Relaxed crystal structures

CuCl (Fm-3m), relaxed in r2SCAN:
{"group": "Fm-3m", "cell": {"a": 5.085}, "sites": [["Cu", "4a", 0, 0, 0], ["Cl", "4b", 0.5, 0.5, 0.5]]}

CuAlCl4 (I-4), relaxed in r2SCAN:
{"group": "I-4", "cell": {"a": 5.47, "c": 10.022}, "sites": [["Al", "2a", 0, 0, 0], ["Cu", "2c", 0, 0.5, 0.25], ["Cl", "8g", 0.2291, 0.2302, 0.1217]]}

CuTaCl6 (R-3), relaxed in r2SCAN:
{"group": "R-3", "cell": {"a": 6.143, "c": 16.734}, "sites": [["Ta", "3a", 0, 0, 0], ["Cu", "3b", 0, 0, 0.5], ["Cl", "18f", 0.3087, 0.3211, 0.0815]]}

KCuBeCl4 (I-4), relaxed in r2SCAN:
{"group": "I-4", "cell": {"a": 6.465, "c": 8.099}, "sites": [["Be", "2a", 0, 0, 0], ["K", "2b", 0, 0, 0.5], ["Cu", "2c", 0, 0.5, 0.25], ["Cl", "8g", 0.1604, 0.2027, 0.1432]]}

Ag3CuCl4 (P-43m), relaxed in r2SCAN:
{"group": "P-43m", "cell": {"a": 5.827}, "sites": [["Cu", "1a", 0, 0, 0], ["Ag", "3c", 0, 0.5, 0.5], ["Cl", "4e", 0.2297, 0.2297, 0.2297]]}

Li3CuCl4 (Pm-3m), relaxed in r2SCAN:
{"group": "Pm-3m", "cell": {"a": 5.109}, "sites": [["Cu", "1a", 0, 0, 0], ["Li", "3c", 0, 0.5, 0.5], ["Cl", "1b", 0.5, 0.5, 0.5], ["Cl", "3d", 0.5, 0, 0]]}
